Relaxed point defects in Cu2CdGeTeSe3 (Cm)

Each is one defect in a periodic cell, named by the atoms that it adds and removes. Nearby atoms may have rearranged, and its site needn't be the most stable one. Unless it was free, the lattice is the bulk crystal's, which may come from another functional.

One Se vacancy (Cd6Cu12Ge6Se17Te6, charge -2), relaxed in r2SCAN+rVV10:
47
Lattice="4.0732 -8.2592 -5.6146 4.2172 -8.2592 5.6212 -8.2904 -8.2592 -0.0066" pbc="T T T"
Se 1.972 -10.158 -4.446
Se -2.125 -14.426 -4.261
Ge 1.543 -16.492 -3.021
Ge -2.236 -12.429 -2.984
Cd 2.09 -12.423 -3.046
Ge 2.025 -8.245 -2.93
Te -4.027 -16.525 -1.605
Cd -0.897 -16.547 -1.641
Te 3.756 -16.517 -1.427
Te -0.178 -12.561 -1.36
Se -4.079 -12.431 -1.401
Se 4.225 -12.424 -1.44
Se 0.111 -8.313 -1.417
Te -0.172 -20.52 -1.278
Te -4.376 -8.275 -1.286
Te -0.194 -4.077 -1.315
Cu 4.134 -10.368 -0.169
Cu 4.125 -18.655 -0.073
Cu -4.175 -14.485 -0.11
Cu 4.121 -14.396 -0.053
Cu 0.065 -10.327 -0.098
Cu 0.075 -6.318 -0.114
Cu 0.085 -22.746 0.044
Cu -4.185 -10.502 0.014
Cu -4.2 -6.069 0.049
Cu -0.11 -14.679 0.139
Cu 0.087 -1.92 0.115
Cu -0.099 -18.369 0.161
Se 2.121 -10.455 1.139
Se -2.023 -10.161 1.067
Se -2.01 -6.342 1.07
Se 2.046 -18.698 1.179
Se 6.205 -14.592 1.16
Se 2.032 -14.319 1.168
Se 2.099 -6.047 1.173
Se -2.19 -18.412 1.279
Se -2.181 -14.588 1.297
Se -6.162 -10.355 1.355
Cd -2.011 -12.27 2.628
Ge 2.03 -4.093 2.642
Cd -2.01 -20.678 2.68
Cd 2.13 -16.5 2.717
Ge 1.99 -12.36 2.66
Cd 2.024 -8.257 2.69
Ge -2.227 -16.506 2.771
Se 0.12 -12.403 4.21
Se -4.099 -16.492 4.286

One Se vacancy (Cd6Cu12Ge6Se17Te6, charge -1, atomic moments summing to 0.7 μB), relaxed in r2SCAN+rVV10:
47
Lattice="4.0732 -8.2592 -5.6146 4.2172 -8.2592 5.6212 -8.2904 -8.2592 -0.0066" pbc="T T T"
Se 1.99 -10.158 -4.452
Se -2.131 -14.446 -4.232
Ge 1.589 -16.509 -2.953
Ge -2.265 -12.432 -2.977
Cd 2.095 -12.424 -3.039
Ge 2.022 -8.247 -2.951
Cd -0.97 -16.521 -1.799
Te -4.066 -16.523 -1.559
Te 3.772 -16.528 -1.374
Te -0.192 -12.502 -1.372
Se -4.093 -12.409 -1.389
Se 4.223 -12.408 -1.425
Se 0.124 -8.322 -1.435
Te -0.145 -20.572 -1.33
Te -4.359 -8.274 -1.299
Te -0.182 -4.094 -1.309
Cu 4.141 -18.685 -0.055
Cu -4.192 -14.461 -0.104
Cu 4.114 -10.365 -0.14
Cu 0.055 -10.306 -0.065
Cu 0.045 -6.339 -0.108
Cu 4.143 -14.377 -0.049
Cu -4.202 -10.48 0.033
Cu 0.093 -22.758 0.052
Cu -0.103 -18.466 0.105
Cu -0.093 -14.576 0.108
Cu -4.216 -6.089 0.063
Cu 0.094 -1.928 0.102
Se -2.047 -10.143 1.1
Se -2.044 -6.375 1.117
Se 2.042 -18.717 1.171
Se -2.169 -18.392 1.235
Se -2.159 -14.616 1.239
Se 6.218 -14.596 1.157
Se 2.055 -14.294 1.174
Se 2.109 -10.451 1.171
Se 2.082 -6.04 1.177
Se -6.169 -10.334 1.383
Cd -1.984 -12.303 2.596
Ge 2.019 -4.091 2.647
Cd -2.003 -20.659 2.658
Cd 2.136 -16.503 2.692
Ge 1.987 -12.355 2.686
Cd 2.04 -8.238 2.709
Ge -2.205 -16.505 2.76
Se 0.115 -12.421 4.224
Se -4.072 -16.494 4.278

One Cu vacancy (Cd6Cu11Ge6Se18Te6, charge -1), relaxed in r2SCAN+rVV10:
47
Lattice="4.0732 -8.2592 -5.6146 4.2172 -8.2592 5.6212 -8.2904 -8.2592 -0.0066" pbc="T T T"
Se -2.217 -14.187 -4.449
Se 2.013 -10.152 -4.411
Cd -2.089 -16.403 -3.01
Cd 2.065 -12.371 -2.954
Ge -2.19 -12.369 -2.916
Ge 1.921 -8.225 -2.926
Se 0.042 -16.577 -1.393
Se -4.072 -12.417 -1.396
Se 4.201 -12.419 -1.39
Se 0.066 -8.289 -1.369
Te 3.97 -16.5 -1.299
Te -0.173 -12.398 -1.285
Te -4.333 -8.255 -1.312
Te 3.962 -8.263 -1.31
Te -0.167 -4.115 -1.316
Te -0.251 -20.839 -1.208
Cu 0.043 -18.593 -0.067
Cu 4.168 -18.709 -0.022
Cu 0.024 -14.613 -0.012
Cu -4.129 -14.359 0.037
Cu -4.127 -10.456 -0.026
Cu 4.168 -10.458 -0.012
Cu 0.021 -6.307 -0.015
Cu 0.02 -1.906 -0.038
Cu 4.228 -14.336 0.094
Cu 0 -10.232 0.052
Cu -4.179 -6.093 0.085
Se 2.104 -18.708 1.222
Se -2.04 -18.435 1.179
Se 6.338 -14.663 1.158
Se -2.043 -14.627 1.229
Se 2.095 -14.257 1.205
Se -6.2 -10.446 1.204
Se 2.096 -10.443 1.228
Se -2.083 -10.191 1.249
Se -2.063 -6.369 1.206
Se 2.069 -5.989 1.227
Cd -1.994 -20.708 2.61
Ge -2.172 -16.555 2.711
Cd 2.144 -16.48 2.683
Ge 1.999 -12.358 2.71
Ge -2.148 -8.263 2.716
Cd 2.217 -8.214 2.726
Ge 2.029 -4.073 2.733
Cd -2.088 -12.404 2.766
Se 0.14 -12.424 4.24
Se -3.949 -16.434 4.271

One Cd vacancy (Cd5Cu12Ge6Se18Te6, charge -2), relaxed in r2SCAN+rVV10:
47
Lattice="4.0732 -8.2592 -5.6146 4.2172 -8.2592 5.6212 -8.2904 -8.2592 -0.0066" pbc="T T T"
Se 2.003 -10.134 -4.386
Se -2.163 -14.405 -4.213
Ge -2.237 -12.41 -2.959
Cd 2.078 -12.37 -2.923
Ge 1.836 -16.508 -2.836
Ge 2.012 -8.237 -2.845
Te -4.063 -16.509 -1.578
Se -0.119 -16.543 -1.532
Se -4.072 -12.384 -1.368
Se 4.243 -12.409 -1.384
Se 0.083 -8.281 -1.371
Te -0.196 -20.674 -1.292
Te 3.969 -16.529 -1.315
Te -0.209 -12.381 -1.307
Te -4.338 -8.258 -1.281
Te -0.183 -4.117 -1.288
Cu 0.018 -18.411 -0.059
Cu 0.033 -14.66 -0.097
Cu -4.104 -14.456 -0.095
Cu 4.19 -10.327 -0.114
Cu 4.162 -18.72 0.002
Cu 4.151 -14.357 0.035
Cu 0.017 -6.321 0.012
Cu 0.09 -22.823 0.062
Cu -4.222 -10.457 0.056
Cu 0.005 -10.225 0.054
Cu -4.236 -6.106 0.125
Cu 0.074 -1.972 0.098
Se 2.068 -18.714 1.205
Se -2.058 -18.398 1.205
Se -2.035 -14.612 1.196
Se 6.234 -14.61 1.229
Se 2.05 -14.278 1.208
Se 2.14 -10.46 1.167
Se -2.092 -10.135 1.233
Se -2.072 -6.362 1.232
Se 2.127 -6.061 1.168
Se -6.207 -10.383 1.371
Ge 2.022 -4.108 2.643
Cd -1.988 -20.628 2.68
Ge -2.143 -16.501 2.714
Cd 2.139 -16.495 2.696
Cd -2.009 -12.373 2.685
Ge 1.995 -12.358 2.705
Cd 2.166 -8.25 2.671
Se -4 -16.537 4.268
Se 0.131 -12.445 4.269

One Ge vacancy (Cd6Cu12Ge5Se18Te6, charge -4), loosely relaxed in r2SCAN+rVV10:
47
Lattice="4.0732 -8.2592 -5.6146 4.2172 -8.2592 5.6212 -8.2904 -8.2592 -0.0066" pbc="T T T"
Se -2.116 -14.295 -4.414
Se 2.016 -10.194 -4.342
Cd 2.079 -12.559 -3.062
Ge -2.191 -12.372 -2.921
Ge 1.898 -8.25 -2.898
Cd -1.866 -16.49 -2.803
Se 0.252 -16.498 -1.434
Te 3.738 -16.541 -1.416
Se -4.089 -12.435 -1.4
Se 4.208 -12.443 -1.357
Te -0.155 -20.643 -1.297
Te -0.15 -12.38 -1.318
Te -4.306 -8.282 -1.281
Se 0.047 -8.275 -1.33
Te 3.985 -8.254 -1.341
Te -0.167 -4.146 -1.32
Cu 4.226 -18.608 -0.061
Cu 0.043 -18.39 -0.062
Cu -0.051 -14.63 -0.055
Cu 0.039 -22.838 -0.002
Cu 4.151 -14.497 -0.023
Cu -4.145 -14.369 0.048
Cu -4.035 -10.493 0.033
Cu 4.164 -10.452 -0.013
Cu -4.034 -6.073 0.049
Cu -0.107 -10.247 0.1
Cu -0.075 -6.307 0.075
Cu 0.013 -1.989 0.057
Se 2.132 -18.734 1.173
Se -2.04 -18.396 1.194
Se 6.244 -14.595 1.218
Se 2.06 -14.258 1.184
Se -6.179 -10.478 1.22
Se 2.081 -10.438 1.211
Se 2.062 -6.053 1.248
Se -2.071 -14.577 1.265
Se -2.114 -10.018 1.298
Se -2.08 -6.482 1.296
Cd -1.983 -12.209 2.547
Cd 2.159 -16.495 2.647
Cd -2.004 -20.611 2.655
Ge -2.12 -16.506 2.719
Ge 1.987 -12.357 2.701
Ge 2.002 -4.123 2.728
Cd 1.992 -8.257 2.896
Se 0.126 -12.393 4.233
Se -3.997 -16.56 4.253

One Ge vacancy (Cd6Cu12Ge5Se18Te6, charge -2, atomic moments summing to 1.6 μB), relaxed in r2SCAN+rVV10:
47
Lattice="4.0732 -8.2592 -5.6146 4.2172 -8.2592 5.6212 -8.2904 -8.2592 -0.0066" pbc="T T T"
Se -2.115 -14.296 -4.375
Se 1.989 -10.157 -4.403
Cd 2.073 -12.519 -3.102
Ge -2.207 -12.367 -2.907
Ge 1.912 -8.243 -2.913
Cd -1.833 -16.499 -2.788
Se 0.328 -16.514 -1.426
Te 3.734 -16.497 -1.394
Se -4.098 -12.429 -1.389
Se 4.186 -12.42 -1.394
Te 4 -8.261 -1.359
Te -0.162 -20.623 -1.278
Te -0.148 -12.438 -1.304
Te -4.351 -8.27 -1.261
Se 0.074 -8.285 -1.343
Te -0.165 -4.142 -1.307
Cu 4.197 -18.603 -0.096
Cu 0.055 -22.835 -0.002
Cu 0.046 -18.366 -0.024
Cu -0.034 -14.672 -0.015
Cu -4.151 -14.38 0.029
Cu 4.16 -14.424 -0.017
Cu -4.052 -10.5 0.037
Cu 4.167 -10.453 -0.023
Cu -0.06 -10.288 0.052
Cu -0.094 -6.314 0.056
Cu -4.039 -6.073 0.079
Cu 0.028 -1.971 0.059
Se 2.12 -18.728 1.21
Se -2.052 -18.385 1.194
Se 6.242 -14.598 1.193
Se 2.07 -14.266 1.226
Se -6.179 -10.464 1.243
Se 2.099 -10.46 1.21
Se -2.065 -10.08 1.24
Se 2.06 -6.029 1.228
Se -2.077 -14.594 1.251
Se -2.065 -6.506 1.312
Cd -2.012 -20.606 2.64
Cd -2.004 -12.257 2.59
Ge -2.161 -16.506 2.725
Cd 2.136 -16.497 2.705
Ge 1.997 -12.358 2.717
Ge 2.009 -4.124 2.73
Cd 1.984 -8.237 2.802
Se -4.047 -16.55 4.243
Se 0.133 -12.406 4.248

One Ge vacancy (Cd6Cu12Ge5Se18Te6, charge -3, atomic moments summing to 0.8 μB), loosely relaxed in r2SCAN+rVV10:
47
Lattice="4.0732 -8.2592 -5.6146 4.2172 -8.2592 5.6212 -8.2904 -8.2592 -0.0066" pbc="T T T"
Se -2.115 -14.306 -4.395
Se 1.998 -10.16 -4.395
Cd 2.061 -12.528 -3.104
Ge -2.185 -12.381 -2.912
Ge 1.89 -8.243 -2.904
Cd -1.818 -16.484 -2.779
Se 0.327 -16.514 -1.408
Te 3.734 -16.506 -1.387
Se -4.083 -12.433 -1.403
Se 4.187 -12.42 -1.389
Te 3.997 -8.257 -1.363
Te -0.157 -20.642 -1.292
Te -0.15 -12.408 -1.323
Te -4.336 -8.278 -1.261
Se 0.055 -8.291 -1.322
Te -0.157 -4.137 -1.307
Cu 4.209 -18.615 -0.101
Cu 0.042 -22.841 -0.001
Cu 0.053 -18.395 -0.035
Cu -0.043 -14.653 -0.045
Cu -4.143 -14.377 0.034
Cu 4.133 -14.43 -0.006
Cu -4.032 -10.499 0.041
Cu 4.162 -10.449 -0.019
Cu -0.129 -10.279 0.082
Cu -0.072 -6.312 0.066
Cu -4.03 -6.079 0.075
Cu 0.039 -1.972 0.068
Se 2.123 -18.738 1.204
Se -2.046 -18.384 1.187
Se 6.227 -14.598 1.186
Se 2.045 -14.261 1.227
Se -6.162 -10.463 1.243
Se 2.073 -10.453 1.188
Se 2.066 -6.037 1.232
Se -2.068 -14.59 1.254
Se -2.094 -10.032 1.321
Se -2.056 -6.492 1.312
Cd -2.002 -20.604 2.637
Cd -1.984 -12.243 2.551
Ge -2.15 -16.505 2.724
Cd 2.141 -16.5 2.693
Ge 2.003 -12.345 2.712
Ge 2.006 -4.125 2.73
Cd 1.979 -8.259 2.805
Se -4.043 -16.556 4.239
Se 0.137 -12.415 4.237

One Ge vacancy (Cd6Cu12Ge5Se18Te6, charge -1, atomic moments summing to 0.8 μB), relaxed in r2SCAN+rVV10:
47
Lattice="4.0732 -8.2592 -5.6146 4.2172 -8.2592 5.6212 -8.2904 -8.2592 -0.0066" pbc="T T T"
Se -2.113 -14.309 -4.36
Se 1.981 -10.132 -4.43
Cd 2.061 -12.496 -3.122
Ge -2.205 -12.37 -2.899
Ge 1.9 -8.228 -2.916
Cd -1.814 -16.494 -2.775
Se 0.382 -16.537 -1.426
Te 3.67 -16.473 -1.397
Se -4.094 -12.433 -1.384
Se 4.172 -12.401 -1.411
Te 4.005 -8.268 -1.373
Te -0.166 -20.622 -1.276
Te -0.144 -12.457 -1.299
Se 0.075 -8.294 -1.335
Te -0.154 -4.138 -1.301
Te -4.359 -8.276 -1.248
Cu 4.191 -18.584 -0.118
Cu 0.055 -22.84 -0.002
Cu 0.052 -18.365 -0.016
Cu 0 -14.708 -0.017
Cu -4.144 -14.391 0.02
Cu 4.157 -14.395 -0.031
Cu -4.062 -10.505 0.048
Cu 4.169 -10.45 -0.019
Cu -0.058 -10.305 0.054
Cu -0.096 -6.316 0.061
Cu -4.045 -6.074 0.084
Cu 0.041 -1.954 0.058
Se 2.116 -18.729 1.223
Se -2.05 -18.379 1.191
Se -2.061 -14.608 1.233
Se 6.23 -14.592 1.169
Se 2.083 -14.268 1.248
Se 2.101 -10.462 1.214
Se -2.053 -10.101 1.247
Se 2.063 -6.025 1.221
Se -6.174 -10.449 1.259
Se -2.056 -6.508 1.322
Cd -2.008 -20.601 2.637
Cd -2.001 -12.285 2.589
Ge -2.169 -16.503 2.727
Cd 2.129 -16.502 2.727
Ge 2.002 -12.353 2.727
Ge 2.002 -4.125 2.729
Cd 1.946 -8.236 2.778
Se -4.07 -16.544 4.229
Se 0.139 -12.404 4.26

One interstitial Se atom (Cd6Cu12Ge6Se19Te6, charge -2), loosely relaxed in r2SCAN+rVV10:
49
Lattice="4.0732 -8.2592 -5.6146 4.2172 -8.2592 5.6212 -8.2904 -8.2592 -0.0066" pbc="T T T"
Se -2.409 -14.312 -4.321
Se 2.2 -10.186 -4.252
Cd 2.163 -12.558 -2.983
Ge -2.251 -12.397 -2.855
Ge 1.926 -8.219 -2.844
Cd -1.987 -16.313 -2.661
Se -0.043 -8.437 -1.488
Se 0.267 -16.566 -1.421
Se 4.305 -12.437 -1.396
Te -4.357 -8.222 -1.392
Te -0.124 -20.613 -1.266
Te -0.143 -12.46 -1.317
Se -4.036 -12.363 -1.263
Te 3.913 -8.252 -1.158
Te -0.19 -4.218 -1.207
Te 3.83 -16.689 -0.726
Cu -0.789 -6.531 -0.303
Cu -4.696 -5.994 -0.227
Cu -0.14 -22.872 -0.093
Cu 0.147 -14.648 -0.057
Cu 4.198 -10.519 0.005
Cu -4.134 -10.328 0.008
Cu 0.053 -10.319 0.031
Cu 0.132 -1.983 0.045
Cu 0.132 -18.444 0.06
Cu -3.885 -14.361 0.074
Cu 4.251 -14.328 0.086
Cu 4.383 -18.944 0.28
Se 2.34 -5.394 0.932
Se -2.736 -6.229 1.057
Se -2.011 -18.438 1.188
Se -1.879 -14.606 1.233
Se 2.137 -14.201 1.226
Se -2.033 -10.063 1.165
Se 2.18 -18.832 1.266
Se 6.257 -14.532 1.341
Se 2.124 -10.511 1.259
Se -6.134 -10.14 1.317
Se 0.324 -6.951 1.793
Cd 2.095 -16.492 2.518
Cd -2.068 -12.275 2.551
Ge -1.756 -8.046 2.607
Ge -2.165 -16.532 2.663
Ge -6.159 -12.13 2.683
Cd -1.973 -20.563 2.81
Ge 1.997 -12.371 2.767
Cd 1.91 -8.554 3.075
Se -4.032 -16.581 4.212
Se 0.042 -12.303 4.168

One interstitial Te atom (Cd6Cu12Ge6Se18Te7, charge -2), loosely relaxed in r2SCAN+rVV10:
49
Lattice="4.0732 -8.2592 -5.6146 4.2172 -8.2592 5.6212 -8.2904 -8.2592 -0.0066" pbc="T T T"
Se -1.991 -14.312 -4.619
Se 2.026 -10.212 -4.492
Ge -3.287 -12.452 -3.655
Cd 2.333 -12.44 -3.109
Cd -2.007 -8.469 -2.897
Ge 1.946 -8.335 -2.946
Ge 6.065 -12.384 -2.792
Cd -2.077 -16.034 -2.696
Te -0.078 -20.709 -1.389
Se 0.145 -16.445 -1.37
Se 0.134 -8.343 -1.357
Te -0.025 -4.214 -1.366
Te 3.953 -16.515 -1.255
Te 0.335 -12.431 -1.292
Te -4.244 -8.398 -1.275
Te -2.515 -12.538 -1.19
Se 4.242 -12.421 -1.244
Te 3.888 -8.207 -1.237
Se -5.194 -12.085 -0.78
Cu 0.152 -22.942 -0.154
Cu -3.983 -6.148 -0.175
Cu 4.22 -18.781 -0.104
Cu 0.105 -18.473 -0.126
Cu -4.389 -14.228 -0.079
Cu 4.141 -10.404 0.037
Cu 0.144 -6.365 0.01
Cu 0.176 -14.544 0.124
Cu 4.172 -14.379 0.109
Cu 0.141 -10.288 0.053
Cu 0.113 -2.13 0.104
Cu -4.378 -10.21 0.504
Se 2.157 -18.764 1.09
Se -2 -18.381 1.07
Se -2.062 -14.763 1.149
Se 6.328 -14.765 1.097
Se -1.976 -6.407 1.12
Se -2.049 -10.137 1.187
Se 2.176 -14.407 1.403
Se 2.151 -10.487 1.359
Se 2.042 -6.154 1.475
Se -6.406 -10.252 1.716
Cd -1.841 -20.683 2.378
Cd -1.967 -12.472 2.468
Ge -2.013 -16.594 2.697
Ge -2.086 -8.246 2.693
Ge 2.081 -12.443 2.79
Cd 2.228 -8.352 2.903
Se 0.115 -12.448 4.14
Se -3.843 -16.723 4.252

One interstitial Te atom (Cd6Cu12Ge6Se18Te7, charge -1, atomic moments summing to 0.8 μB), loosely relaxed in r2SCAN+rVV10:
49
Lattice="4.0732 -8.2592 -5.6146 4.2172 -8.2592 5.6212 -8.2904 -8.2592 -0.0066" pbc="T T T"
Se -2 -14.329 -4.538
Se 2.046 -10.165 -4.477
Ge -3.313 -12.437 -3.663
Cd 2.28 -12.403 -3.132
Cd -2.019 -8.457 -2.921
Ge 1.945 -8.299 -2.929
Cd -2.125 -16.205 -2.751
Ge 6.073 -12.39 -2.812
Se 0.117 -16.455 -1.388
Se 0.119 -8.384 -1.366
Te -0.085 -4.219 -1.378
Te -0.118 -20.706 -1.337
Te 0.295 -12.478 -1.27
Se 4.228 -12.407 -1.302
Te -4.263 -8.341 -1.302
Te 3.959 -16.494 -1.249
Te -2.535 -12.374 -1.16
Te 3.884 -8.199 -1.211
Se -5.226 -12.257 -0.776
Cu 0.17 -22.951 -0.118
Cu 4.239 -18.753 -0.109
Cu 0.13 -18.456 -0.113
Cu -4.001 -6.123 -0.103
Cu 4.165 -10.42 0.023
Cu 0.161 -6.395 -0.033
Cu 0.171 -14.605 0.131
Cu 4.192 -14.345 0.087
Cu -4.174 -14.236 0.091
Cu 0.128 -10.317 0.07
Cu 0.104 -2.136 0.089
Cu -4.286 -10.319 0.281
Se 2.179 -18.769 1.091
Se -1.994 -18.356 1.07
Se 6.329 -14.744 1.102
Se -1.952 -6.389 1.113
Se -2.019 -14.699 1.222
Se -2.035 -10.088 1.23
Se 2.164 -10.516 1.335
Se 2.192 -14.403 1.377
Se 2.052 -6.162 1.457
Se -6.312 -10.303 1.585
Cd -1.918 -20.666 2.368
Cd -1.989 -12.393 2.562
Ge -2.062 -16.591 2.707
Ge -2.087 -8.195 2.718
Ge 2.046 -12.453 2.767
Cd 2.203 -8.378 2.866
Se 0.123 -12.439 4.172
Se -3.881 -16.716 4.254

One interstitial Cu atom (Cd6Cu13Ge6Se18Te6, charge +1), relaxed in r2SCAN+rVV10:
49
Lattice="4.0732 -8.2592 -5.6146 4.2172 -8.2592 5.6212 -8.2904 -8.2592 -0.0066" pbc="T T T"
Se -2.149 -14.219 -4.364
Se 2.002 -10.098 -4.445
Cd -2.18 -16.546 -2.974
Cd 2.135 -12.27 -2.963
Ge -2.29 -12.265 -2.906
Ge 1.926 -8.214 -2.928
Cu 0.134 -14.462 -2.837
Se 0.045 -16.614 -1.435
Se -4.123 -12.4 -1.375
Se 4.225 -12.408 -1.376
Se 0.04 -8.276 -1.435
Te -0.164 -20.631 -1.316
Te 3.965 -16.504 -1.281
Te -0.205 -12.297 -1.323
Te -4.335 -8.208 -1.28
Te 3.924 -8.239 -1.278
Te -0.208 -4.111 -1.318
Cu 0.014 -14.579 -0.162
Cu -4.133 -10.427 -0.055
Cu 0.144 -6.306 -0.12
Cu 0.006 -22.828 -0.049
Cu 4.164 -18.711 -0.039
Cu -4.114 -14.334 0.038
Cu 4.165 -14.337 0.045
Cu 4.16 -10.444 -0.036
Cu 0.021 -1.952 0.019
Cu -0.008 -18.531 0.11
Cu 0.05 -10.098 0.108
Cu -4.102 -6.061 0.146
Se 2.1 -18.665 1.194
Se -2.092 -18.37 1.208
Se -2.019 -14.589 1.171
Se 6.249 -14.571 1.207
Se 2.047 -14.229 1.152
Se -6.195 -10.486 1.174
Se 2.111 -10.453 1.223
Se -2.077 -10.158 1.172
Se -1.957 -6.332 1.191
Se 2.097 -6.008 1.222
Cd 2.094 -16.417 2.648
Cd -2.033 -20.597 2.663
Ge -2.134 -16.465 2.7
Cd -1.992 -12.377 2.657
Ge 1.971 -12.366 2.699
Ge -2.092 -8.284 2.687
Cd 2.144 -8.224 2.695
Ge 2.01 -4.102 2.707
Se -3.99 -16.525 4.231
Se 0.125 -12.421 4.247

One interstitial Cd atom (Cd7Cu12Ge6Se18Te6, charge +2), relaxed in r2SCAN+rVV10:
49
Lattice="4.0732 -8.2592 -5.6146 4.2172 -8.2592 5.6212 -8.2904 -8.2592 -0.0066" pbc="T T T"
Se 2.012 -10.118 -4.395
Se -2.111 -14.193 -4.308
Cd -2.12 -16.905 -3.132
Cd 2.119 -12.356 -2.97
Ge -2.223 -12.077 -3.008
Ge 1.894 -8.204 -2.935
Cd -2.142 -14.576 -1.482
Se 0.02 -16.53 -1.444
Se -4.065 -12.381 -1.392
Se 4.217 -12.389 -1.373
Se 0.062 -8.274 -1.388
Te 3.952 -16.447 -1.291
Te -0.165 -12.256 -1.338
Te 3.951 -8.351 -1.3
Te -0.205 -4.127 -1.314
Te -0.195 -20.644 -1.249
Te -4.311 -8.252 -1.242
Cu 4.23 -18.646 -0.066
Cu 0.011 -6.316 -0.052
Cu -0.018 -18.436 0.021
Cu 0 -14.52 0.037
Cu 4.169 -14.303 0.046
Cu -4.024 -10.444 0
Cu -0.011 -1.978 0.032
Cu 0.081 -22.811 0.081
Cu -4.203 -14.407 0.144
Cu 4.201 -10.51 0.092
Cu 0.074 -10.15 0.095
Cu -4.143 -6.081 0.081
Se -6.169 -10.725 1.049
Se 2.121 -18.532 1.077
Se 6.251 -14.576 1.211
Se 2.065 -14.216 1.184
Se -2.019 -10.096 1.232
Se -2.039 -6.304 1.19
Se -2.05 -18.373 1.251
Se 2.12 -10.458 1.257
Se 2.019 -6.101 1.255
Se -2.072 -14.548 1.401
Cd -2.033 -20.624 2.678
Cd 2.121 -16.388 2.694
Ge 1.974 -12.362 2.728
Ge -2.119 -8.173 2.685
Ge 2.013 -4.205 2.743
Ge -2.14 -16.535 2.808
Cd -2 -12.222 2.788
Cd 2.181 -8.28 2.768
Se -3.983 -16.514 4.332
Se 0.146 -12.399 4.288

One interstitial Cd atom (Cd7Cu12Ge6Se18Te6, charge +1, atomic moments summing to 0.7 μB), loosely relaxed in r2SCAN+rVV10:
49
Lattice="4.0732 -8.2592 -5.6146 4.2172 -8.2592 5.6212 -8.2904 -8.2592 -0.0066" pbc="T T T"
Se 1.998 -10.122 -4.377
Se -2.128 -14.352 -4.346
Cd -2.117 -16.857 -3.224
Ge -2.247 -12.022 -3.119
Cd 2.105 -12.369 -2.949
Ge 1.911 -8.211 -2.902
Se -0.007 -16.502 -1.471
Cd -2.148 -14.487 -1.541
Se 4.222 -12.389 -1.367
Te 3.993 -16.428 -1.319
Se -4.084 -12.396 -1.333
Te -0.156 -12.243 -1.322
Te -4.278 -8.275 -1.265
Se 0.079 -8.29 -1.347
Te 3.99 -8.342 -1.297
Te -0.2 -4.141 -1.319
Te -0.191 -20.651 -1.224
Cu 4.219 -18.621 -0.06
Cu -0.041 -18.402 -0.013
Cu -0.009 -14.505 0.008
Cu -4.029 -10.444 0.014
Cu 0.011 -6.318 -0.04
Cu -0.039 -2.002 0.038
Cu 0.03 -22.85 0.071
Cu 4.15 -14.304 0.056
Cu 4.204 -10.5 0.092
Cu 0.05 -10.163 0.137
Cu -4.136 -6.115 0.07
Cu -4.179 -14.404 0.153
Se 2.103 -18.348 1.016
Se -6.187 -10.749 1.056
Se 6.225 -14.58 1.234
Se 2.05 -14.21 1.197
Se -2.038 -6.316 1.194
Se -2.048 -18.389 1.261
Se 2.122 -10.466 1.26
Se -2.037 -10.11 1.268
Se 2.026 -6.111 1.258
Se -2.057 -14.563 1.399
Cd -1.991 -20.632 2.716
Cd 2.167 -16.351 2.719
Ge 1.972 -12.362 2.736
Cd 2.208 -8.285 2.735
Ge -2.118 -8.175 2.709
Ge -2.125 -16.545 2.812
Cd -1.991 -12.254 2.806
Ge 2.021 -4.218 2.751
Se -3.987 -16.549 4.32
Se 0.152 -12.394 4.321

One interstitial Ge atom (Cd6Cu12Ge7Se18Te6, charge +2), loosely relaxed in r2SCAN+rVV10:
49
Lattice="4.0732 -8.2592 -5.6146 4.2172 -8.2592 5.6212 -8.2904 -8.2592 -0.0066" pbc="T T T"
Se -2.115 -14.228 -4.415
Se 2.007 -10.123 -4.395
Cd -2.125 -16.705 -3.176
Cd 2.109 -12.367 -2.975
Ge -2.203 -12.204 -3.012
Ge 1.871 -8.217 -2.925
Se 0.037 -16.51 -1.447
Se -4.06 -12.395 -1.402
Se 4.212 -12.399 -1.382
Se 0.031 -8.261 -1.39
Te 3.951 -16.464 -1.278
Ge -2.131 -14.551 -1.266
Te -0.166 -12.231 -1.313
Te 3.932 -8.366 -1.322
Te -4.318 -8.29 -1.268
Te -0.19 -4.114 -1.293
Te -0.218 -20.613 -1.241
Cu 4.234 -18.657 -0.057
Cu 0.058 -22.806 0.023
Cu 0.019 -18.401 0.025
Cu -0.006 -14.521 0.031
Cu 4.17 -14.312 0.045
Cu -4.036 -10.476 0.015
Cu 0.02 -6.311 -0.044
Cu -4.124 -6.113 0.021
Cu -0.004 -1.956 0.044
Cu -4.182 -14.433 0.125
Cu 4.205 -10.514 0.075
Cu 0.059 -10.106 0.109
Se 2.137 -18.611 1.108
Se -6.171 -10.642 1.107
Se -2.036 -18.386 1.227
Se 6.248 -14.597 1.203
Se 2.073 -14.233 1.194
Se 2.118 -10.466 1.241
Se -2.034 -10.09 1.242
Se -2.039 -6.313 1.182
Se 2.033 -6.089 1.253
Se -2.059 -14.514 1.451
Cd 2.112 -16.434 2.665
Ge 1.999 -12.366 2.721
Cd 6.249 -12.385 2.665
Cd 2.154 -8.285 2.746
Ge -2.111 -8.169 2.694
Ge 2.007 -4.175 2.733
Ge -2.155 -16.569 2.797
Cd -1.999 -12.165 2.849
Se -4.005 -16.52 4.304
Se 0.174 -12.402 4.281
